Relaxed structures: F-43m AlP(110) on P3221 SiO2(10-10)

5 cells of AlP(110) on 4 of SiO2(10-10), with [001] along [0001]; the film is strained by +0.9% and −1.5% in the plane and +0.5% along its normal. The learned potential PET-MAD placed the film on the substrate, for up to three pairs of terminations. DFT then relaxed up to 6 Å on each side of the interface, with the rest of the substrate held and the rest of the film rigid, and the same atoms of each slab alone.

The interface (50 Al, 120 O, 50 P and 60 Si atoms), relaxed in r2SCAN+rVV10:
280
Lattice="0 5.3827 0 -19.496 0 0 0 0 53.76" pbc="T T F"
O -15.023 4.505 6.814
O -10.149 4.505 6.814
O -5.275 4.505 6.814
O -0.401 4.505 6.814
Si -14.653 3.753 8.065
Si -9.779 3.753 8.065
Si -4.905 3.753 8.065
Si -0.031 3.753 8.065
O -15.361 2.419 8.607
O -10.487 2.419 8.607
O -5.613 2.419 8.607
O -0.739 2.419 8.607
O -18.421 4.196 9.161
O -13.547 4.196 9.161
O -8.673 4.196 9.161
O -3.799 4.196 9.161
O -17.368 1.178 9.751
O -12.494 1.178 9.751
O -7.62 1.178 9.751
O -2.746 1.178 9.751
Si -15.901 1.794 9.997
Si -11.027 1.794 9.997
Si -6.153 1.794 9.997
Si -1.279 1.794 9.997
Si -18.336 5.38 10.273
Si -13.462 5.38 10.273
Si -8.588 5.38 10.273
Si -3.714 5.38 10.273
O -14.941 0.599 10.503
O -10.067 0.599 10.503
O -5.193 0.599 10.503
O -0.319 0.599 10.503
O -15.934 2.972 11.099
O -11.06 2.972 11.099
O -6.186 2.972 11.099
O -1.312 2.972 11.099
O -17.8 4.76 11.656
O -12.926 4.76 11.656
O -8.052 4.76 11.656
O -3.178 4.76 11.656
Si -16.877 3.579 12.259
Si -12.003 3.579 12.259
Si -7.129 3.579 12.259
Si -2.255 3.579 12.259
O -17.82 2.396 12.823
O -12.946 2.396 12.823
O -8.072 2.396 12.823
O -3.198 2.396 12.823
O -15.952 4.193 13.424
O -11.078 4.193 13.424
O -6.204 4.193 13.424
O -1.33 4.193 13.424
O -14.967 1.19 13.992
O -10.093 1.19 13.992
O -5.219 1.19 13.992
O -0.345 1.19 13.992
Si -18.364 1.794 14.218
Si -13.49 1.794 14.218
Si -8.616 1.794 14.218
Si -3.742 1.794 14.218
Si -15.927 0 14.518
Si -11.053 0 14.518
Si -6.179 0 14.518
Si -1.305 0 14.518
O -17.404 0.604 14.744
O -12.53 0.604 14.744
O -7.656 0.604 14.744
O -2.782 0.604 14.744
O -18.389 2.984 15.313
O -13.515 2.984 15.313
O -8.641 2.984 15.313
O -3.767 2.984 15.313
O -15.384 4.779 15.911
O -10.51 4.779 15.911
O -5.636 4.779 15.911
O -0.762 4.779 15.911
Si -19.323 3.588 16.479
Si -14.449 3.588 16.479
Si -9.575 3.588 16.479
Si -4.701 3.588 16.479
O -15.384 2.398 17.047
O -10.51 2.398 17.047
O -5.636 2.398 17.047
O -0.762 2.398 17.047
O -18.389 4.193 17.645
O -13.515 4.193 17.645
O -8.641 4.193 17.645
O -3.767 4.193 17.645
O -17.404 1.19 18.213
O -12.53 1.19 18.213
O -7.656 1.19 18.213
O -2.782 1.19 18.213
Si -15.927 1.794 18.439
Si -11.053 1.794 18.439
Si -6.179 1.794 18.439
Si -1.305 1.794 18.439
Si -18.364 0 18.739
Si -13.49 0 18.739
Si -8.616 0 18.739
Si -3.742 0 18.739
O -14.967 0.604 18.965
O -10.093 0.604 18.965
O -5.219 0.604 18.965
O -0.345 0.604 18.965
O -15.952 2.984 19.534
O -11.078 2.984 19.534
O -6.204 2.984 19.534
O -1.33 2.984 19.534
O -17.821 4.779 20.132
O -12.947 4.779 20.132
O -8.073 4.779 20.132
O -3.199 4.779 20.132
Si -16.886 3.588 20.7
Si -12.012 3.588 20.7
Si -7.138 3.588 20.7
Si -2.264 3.588 20.7
O -17.821 2.398 21.268
O -12.947 2.398 21.268
O -8.073 2.398 21.268
O -3.199 2.398 21.268
O -15.952 4.193 21.866
O -11.078 4.193 21.866
O -6.204 4.193 21.866
O -1.33 4.193 21.866
O -14.967 1.19 22.434
O -10.093 1.19 22.434
O -5.219 1.19 22.434
O -0.345 1.19 22.434
Si -18.364 1.794 22.66
Si -13.49 1.794 22.66
Si -8.616 1.794 22.66
Si -3.742 1.794 22.66
Si -11.065 0.019 22.936
Si -15.931 0.009 22.95
Si -6.168 5.377 22.97
Si -1.284 5.375 22.971
O -17.417 0.592 23.186
O -12.547 0.594 23.172
O -7.641 0.615 23.187
O -2.762 0.605 23.18
O -18.299 3.041 23.669
O -13.531 3.003 23.72
O -8.742 2.924 23.82
O -3.872 2.874 23.899
O -15.356 4.813 24.342
O -0.677 4.769 24.349
O -10.479 4.865 24.327
O -5.621 4.77 24.362
Si -14.556 3.509 24.846
Si -9.822 3.507 24.876
Si -19.208 3.572 24.874
Si -4.828 3.535 25.051
O -15.616 2.335 25.171
O -11.046 2.485 25.175
O -0.631 2.327 25.328
O -5.9 2.461 25.651
O -18.174 4.011 26.054
O -13.723 3.812 26.197
O -9.085 3.88 26.268
O -3.949 4.19 26.295
O -2.612 1.139 26.422
O -12.419 0.586 26.461
O -17.508 1.149 26.505
Si -16.01 1.737 26.612
Si -11.253 1.697 26.577
O -7.307 0.311 26.694
Si -1.095 1.615 26.69
O -9.803 1.031 26.789
O -15.065 0.489 26.976
Si -6.325 1.591 26.981
O -0.349 0.224 27.063
Si -13.643 5.151 27.103
Si -8.806 5.221 27.128
Si -18.274 5.251 27.092
Si -3.594 0.122 27.19
O -4.868 1.052 27.505
O -11.627 2.612 27.811
O -15.899 2.795 27.779
O -0.836 2.586 27.913
O -7.095 2.438 28.079
P -17.842 4.698 29.237
P -2.458 4.861 29.198
Al -11.571 3.41 29.3
Al -15.742 3.49 29.311
Al -0.463 3.512 29.28
P -13.614 4.65 29.3
P -9.513 4.622 29.259
Al -7.609 3.232 29.512
P -6.068 4.886 29.535
Al -4.28 3.675 29.951
Al -17.773 0.796 31.137
Al -9.783 0.641 31.198
Al -13.729 0.769 31.159
Al -2.162 0.767 31.213
P -11.724 2.029 31.219
P -15.749 2.06 31.196
P -0.24 2.132 31.209
P -7.921 1.993 31.438
Al -6.031 0.652 31.475
P -4.097 2.003 31.469
P -17.705 4.793 33.124
P -13.782 4.767 33.137
Al -15.746 3.415 33.171
Al -11.833 3.378 33.182
Al -0.149 3.416 33.205
P -9.913 4.748 33.2
P -2.079 4.781 33.172
Al -7.979 3.417 33.269
Al -4.016 3.445 33.306
P -5.997 4.681 33.351
Al -17.694 0.713 35.158
Al -13.795 0.713 35.158
Al -9.896 0.713 35.158
Al -5.996 0.713 35.158
Al -2.097 0.713 35.158
P -15.744 2.055 35.158
P -11.845 2.055 35.158
P -7.946 2.055 35.158
P -4.047 2.055 35.158
P -0.147 2.055 35.158
Al -15.744 3.404 37.1
Al -11.845 3.404 37.1
Al -7.946 3.404 37.1
Al -4.047 3.404 37.1
Al -0.147 3.404 37.1
P -17.694 4.747 37.099
P -13.795 4.747 37.099
P -9.896 4.747 37.099
P -5.996 4.747 37.099
P -2.097 4.747 37.099
Al -17.694 0.713 39.041
Al -13.795 0.713 39.041
Al -9.896 0.713 39.041
Al -5.996 0.713 39.041
Al -2.097 0.713 39.041
P -15.744 2.055 39.041
P -11.845 2.055 39.041
P -7.946 2.055 39.041
P -4.047 2.055 39.041
P -0.147 2.055 39.041
Al -15.744 3.404 40.982
Al -11.845 3.404 40.982
Al -7.946 3.404 40.982
Al -4.047 3.404 40.982
Al -0.147 3.404 40.982
P -17.694 4.747 40.982
P -13.795 4.747 40.982
P -9.896 4.747 40.982
P -5.996 4.747 40.982
P -2.097 4.747 40.982
Al -17.693 0.729 42.897
Al -13.794 0.729 42.897
Al -9.895 0.729 42.897
Al -5.995 0.729 42.897
Al -2.096 0.729 42.897
P -15.745 2.079 42.937
P -11.845 2.079 42.937
P -7.946 2.079 42.937
P -4.047 2.079 42.937
P -0.148 2.079 42.937
P -17.696 4.745 44.841
P -13.797 4.745 44.841
P -9.898 4.745 44.841
P -5.999 4.745 44.841
P -2.099 4.745 44.841
Al -15.746 3.401 44.938
Al -11.846 3.401 44.938
Al -7.947 3.401 44.938
Al -4.048 3.401 44.938
Al -0.149 3.401 44.938
Al -17.698 1.116 46.37
Al -13.799 1.116 46.37
Al -9.899 1.116 46.37
Al -6 1.116 46.37
Al -2.101 1.116 46.37
P -15.749 2.204 46.973
P -11.85 2.204 46.973
P -7.95 2.204 46.973
P -4.051 2.204 46.973
P -0.152 2.204 46.973

The strained slab of F-43m AlP(110) alone (50 Al and 50 P atoms), relaxed in r2SCAN+rVV10:
100
Lattice="0 5.3827 0 -19.496 0 0 0 0 32" pbc="T T F"
P -17.696 4.901 7.098
P -13.797 4.901 7.098
P -9.898 4.9 7.096
P -5.998 4.899 7.097
P -2.099 4.9 7.097
Al -15.748 3.814 7.702
Al -11.848 3.815 7.702
Al -7.95 3.814 7.701
Al -4.05 3.814 7.702
Al -0.151 3.814 7.703
Al -17.693 0.719 9.134
Al -13.792 0.717 9.134
Al -9.895 0.717 9.133
Al -5.995 0.717 9.133
Al -2.095 0.717 9.133
P -15.743 2.059 9.23
P -11.845 2.059 9.23
P -7.945 2.059 9.229
P -4.045 2.059 9.23
P -0.147 2.06 9.23
P -17.694 4.773 11.132
P -13.795 4.773 11.132
P -9.897 4.774 11.132
P -5.998 4.774 11.132
P -2.098 4.773 11.132
Al -15.745 3.423 11.175
Al -11.847 3.424 11.175
Al -7.948 3.424 11.175
Al -4.048 3.424 11.175
Al -0.149 3.424 11.176
Al -17.697 0.714 13.089
Al -13.798 0.714 13.089
Al -9.899 0.714 13.089
Al -5.999 0.714 13.089
Al -2.1 0.714 13.089
P -15.748 2.057 13.089
P -11.848 2.057 13.089
P -7.949 2.057 13.089
P -4.05 2.057 13.089
P -0.151 2.057 13.089
Al -15.748 3.406 15.03
Al -11.848 3.406 15.03
Al -7.949 3.406 15.03
Al -4.05 3.406 15.03
Al -0.151 3.406 15.03
P -17.697 4.748 15.03
P -13.798 4.748 15.03
P -9.899 4.748 15.03
P -5.999 4.748 15.03
P -2.1 4.748 15.03
Al -17.697 0.714 16.972
Al -13.798 0.714 16.972
Al -9.899 0.714 16.972
Al -5.999 0.714 16.972
Al -2.1 0.714 16.972
P -15.748 2.057 16.972
P -11.848 2.057 16.972
P -7.949 2.057 16.972
P -4.05 2.057 16.972
P -0.151 2.057 16.972
Al -15.748 3.406 18.913
Al -11.848 3.406 18.913
Al -7.949 3.406 18.913
Al -4.05 3.406 18.913
Al -0.151 3.406 18.913
P -17.697 4.748 18.913
P -13.798 4.748 18.913
P -9.899 4.748 18.913
P -5.999 4.748 18.913
P -2.1 4.748 18.913
Al -17.696 0.73 20.828
Al -13.797 0.73 20.828
Al -9.898 0.73 20.828
Al -5.999 0.73 20.828
Al -2.099 0.73 20.828
P -15.748 2.08 20.868
P -11.849 2.08 20.868
P -7.949 2.08 20.868
P -4.05 2.08 20.868
P -0.151 2.08 20.868
P -17.699 4.747 22.772
P -13.8 4.747 22.772
P -9.901 4.747 22.772
P -6.002 4.747 22.772
P -2.103 4.747 22.772
Al -15.749 3.403 22.869
Al -11.85 3.403 22.869
Al -7.95 3.403 22.869
Al -4.051 3.403 22.869
Al -0.152 3.403 22.869
Al -17.701 1.117 24.301
Al -13.802 1.117 24.301
Al -9.903 1.117 24.301
Al -6.003 1.117 24.301
Al -2.104 1.117 24.301
P -15.752 2.205 24.904
P -11.853 2.205 24.904
P -7.954 2.205 24.904
P -4.054 2.205 24.904
P -0.155 2.205 24.904

The interface (50 Al, 120 O, 50 P and 60 Si atoms), relaxed in r2SCAN+rVV10:
280
Lattice="0 5.3827 0 -19.496 0 0 0 0 53.76" pbc="T T F"
O -18.512 3.945 7.171
O -13.638 3.945 7.171
O -8.764 3.945 7.171
O -3.89 3.945 7.171
O -16.743 0.761 7.41
O -11.87 0.761 7.41
O -6.995 0.761 7.41
O -2.122 0.761 7.41
Si -18.028 5.165 7.96
Si -13.154 5.165 7.96
Si -8.28 5.165 7.96
Si -3.406 5.165 7.96
Si -15.658 1.584 8.178
Si -10.784 1.584 8.178
Si -5.91 1.584 8.178
Si -1.036 1.584 8.178
O -19.09 1.032 8.267
O -14.216 1.032 8.267
O -9.342 1.032 8.267
O -4.468 1.032 8.267
O -15.938 2.802 9.123
O -11.064 2.802 9.123
O -6.19 2.802 9.123
O -1.316 2.802 9.123
O -17.526 4.863 9.525
O -12.652 4.863 9.525
O -7.778 4.863 9.525
O -2.904 4.863 9.525
Si -16.86 3.586 10.22
Si -11.986 3.586 10.22
Si -7.112 3.586 10.22
Si -2.238 3.586 10.22
O -17.87 2.469 10.795
O -12.996 2.469 10.795
O -8.122 2.469 10.795
O -3.248 2.469 10.795
O -15.924 4.16 11.406
O -11.05 4.16 11.406
O -6.176 4.16 11.406
O -1.302 4.16 11.406
O -14.964 1.18 11.93
O -10.09 1.18 11.93
O -5.216 1.18 11.93
O -0.342 1.18 11.93
Si -18.367 1.802 12.174
Si -13.493 1.802 12.174
Si -8.619 1.802 12.174
Si -3.745 1.802 12.174
Si -15.927 0 12.475
Si -11.053 0 12.475
Si -6.179 0 12.475
Si -1.305 0 12.475
O -17.404 0.604 12.701
O -12.53 0.604 12.701
O -7.656 0.604 12.701
O -2.782 0.604 12.701
O -18.389 2.984 13.27
O -13.515 2.984 13.27
O -8.641 2.984 13.27
O -3.767 2.984 13.27
O -15.384 4.779 13.867
O -10.51 4.779 13.867
O -5.636 4.779 13.867
O -0.762 4.779 13.867
Si -19.323 3.588 14.436
Si -14.449 3.588 14.436
Si -9.575 3.588 14.436
Si -4.701 3.588 14.436
O -15.384 2.398 15.004
O -10.51 2.398 15.004
O -5.636 2.398 15.004
O -0.762 2.398 15.004
O -18.389 4.193 15.602
O -13.515 4.193 15.602
O -8.641 4.193 15.602
O -3.767 4.193 15.602
O -17.404 1.19 16.17
O -12.53 1.19 16.17
O -7.656 1.19 16.17
O -2.782 1.19 16.17
Si -15.927 1.794 16.396
Si -11.053 1.794 16.396
Si -6.179 1.794 16.396
Si -1.305 1.794 16.396
Si -18.364 0 16.696
Si -13.49 0 16.696
Si -8.616 0 16.696
Si -3.742 0 16.696
O -14.967 0.604 16.922
O -10.093 0.604 16.922
O -5.219 0.604 16.922
O -0.345 0.604 16.922
O -15.952 2.984 17.491
O -11.078 2.984 17.491
O -6.204 2.984 17.491
O -1.33 2.984 17.491
O -17.821 4.779 18.088
O -12.947 4.779 18.088
O -8.073 4.779 18.088
O -3.199 4.779 18.088
Si -16.886 3.588 18.657
Si -12.012 3.588 18.657
Si -7.138 3.588 18.657
Si -2.264 3.588 18.657
O -17.821 2.398 19.225
O -12.947 2.398 19.225
O -8.073 2.398 19.225
O -3.199 2.398 19.225
O -15.952 4.193 19.823
O -11.078 4.193 19.823
O -6.204 4.193 19.823
O -1.33 4.193 19.823
O -14.967 1.19 20.391
O -10.093 1.19 20.391
O -5.219 1.19 20.391
O -0.345 1.19 20.391
Si -18.364 1.794 20.617
Si -13.49 1.794 20.617
Si -8.616 1.794 20.617
Si -3.742 1.794 20.617
Si -15.927 0 20.917
Si -11.053 0 20.917
Si -6.179 0 20.917
Si -1.305 0 20.917
O -17.404 0.604 21.143
O -12.53 0.604 21.143
O -7.656 0.604 21.143
O -2.782 0.604 21.143
O -18.389 2.984 21.712
O -13.515 2.984 21.712
O -8.641 2.984 21.712
O -3.767 2.984 21.712
O -15.375 4.74 22.306
O -10.488 4.799 22.314
O -5.623 4.816 22.314
O -0.805 4.778 22.309
Si -4.659 3.647 22.856
Si -19.259 3.686 22.865
Si -9.488 3.662 22.88
Si -14.314 3.699 22.973
O -10.342 2.449 23.505
O -5.573 2.47 23.459
O -0.613 2.588 23.683
O -18.202 4.487 23.758
O -8.44 4.316 23.921
O -3.638 4.273 23.927
O -13.281 4.543 23.901
O -15.112 2.681 24
O -2.596 1.176 24.709
O -7.526 1.313 24.709
O -17.041 1.099 24.906
O -12.256 1.441 24.898
Si -6.03 1.879 24.875
Si -10.709 1.894 24.966
Si -1.164 1.859 25.004
Si -8.402 0.016 25.113
Si -3.641 0.005 25.083
Si -18.196 5.376 25.09
Si -13.103 0.096 25.22
O -5.1 0.637 25.303
Si -15.638 1.819 25.287
O -9.889 0.566 25.39
O -0.121 0.694 25.404
O -14.564 0.666 25.679
O -10.323 3.091 25.989
O -5.879 3.057 25.978
O -1.31 2.925 26.22
O -18.006 4.312 26.273
O -12.343 4.635 26.369
O -3.298 4.644 26.464
O -7.813 4.738 26.461
O -16.002 2.686 26.649
Si -2.452 3.494 27.237
Si -6.846 3.62 27.16
Si -11.245 3.717 27.182
Si -17.395 3.261 27.323
O -18.387 2.066 27.747
O -3.361 2.263 27.727
O -7.666 2.367 27.736
O -11.892 2.437 27.898
Al -19.134 0.906 28.837
Al -3.739 0.936 28.804
Al -7.898 0.993 28.785
P -5.902 4.94 28.79
P -10.03 5.01 28.758
P -13.615 4.903 28.94
P -1.752 4.893 28.895
Al -11.895 1.129 29.051
P -17.384 4.704 29.087
Al -15.464 0.579 29.473
P -7.906 2.236 30.84
P -3.948 2.199 30.837
Al -5.922 3.575 30.796
Al -9.834 3.671 30.797
P -0.039 2.116 30.87
Al -1.957 3.537 30.868
Al -13.634 3.688 30.922
P -15.602 2.284 31.005
P -11.734 2.314 31.044
Al -17.62 3.468 31.061
Al -7.846 0.918 32.818
Al -3.96 0.885 32.822
P -9.767 4.929 32.825
P -5.904 4.907 32.794
P -2.007 4.888 32.825
Al -15.607 0.87 32.903
Al -11.709 0.888 32.886
Al -0.069 0.851 32.868
P -17.589 4.937 32.886
P -13.672 4.944 32.908
P -15.638 2.234 34.798
P -11.739 2.234 34.798
P -7.839 2.234 34.798
P -3.94 2.234 34.798
P -0.041 2.234 34.798
Al -17.587 3.576 34.798
Al -13.688 3.576 34.798
Al -9.789 3.576 34.798
Al -5.89 3.576 34.798
Al -1.991 3.576 34.798
Al -15.638 0.885 36.74
Al -11.739 0.885 36.74
Al -7.84 0.885 36.74
Al -3.94 0.885 36.74
Al -0.041 0.885 36.74
P -17.587 4.925 36.74
P -13.688 4.925 36.74
P -9.789 4.925 36.74
P -5.89 4.925 36.74
P -1.991 4.925 36.74
P -15.638 2.234 38.681
P -11.739 2.234 38.681
P -7.839 2.234 38.681
P -3.94 2.234 38.681
P -0.041 2.234 38.681
Al -17.587 3.576 38.681
Al -13.688 3.576 38.681
Al -9.789 3.576 38.681
Al -5.89 3.576 38.681
Al -1.991 3.576 38.681
Al -15.638 0.885 40.623
Al -11.739 0.885 40.623
Al -7.84 0.885 40.623
Al -3.94 0.885 40.623
Al -0.041 0.885 40.623
P -17.587 4.925 40.623
P -13.688 4.925 40.623
P -9.789 4.925 40.623
P -5.89 4.925 40.623
P -1.991 4.925 40.623
Al -17.587 3.56 42.538
Al -13.687 3.56 42.538
Al -9.788 3.56 42.538
Al -5.889 3.56 42.538
Al -1.99 3.56 42.538
P -15.638 2.21 42.578
P -11.739 2.21 42.578
P -7.84 2.21 42.578
P -3.941 2.21 42.578
P -0.041 2.21 42.578
P -17.59 4.927 44.482
P -13.69 4.927 44.482
P -9.791 4.927 44.482
P -5.892 4.927 44.482
P -1.993 4.927 44.482
Al -15.639 0.888 44.578
Al -11.74 0.888 44.578
Al -7.841 0.888 44.578
Al -3.941 0.888 44.578
Al -0.042 0.888 44.578
Al -17.591 3.173 46.011
Al -13.692 3.173 46.011
Al -9.793 3.173 46.011
Al -5.894 3.173 46.011
Al -1.995 3.173 46.011
P -15.642 2.086 46.613
P -11.743 2.086 46.613
P -7.844 2.086 46.613
P -3.945 2.086 46.613
P -0.046 2.086 46.613
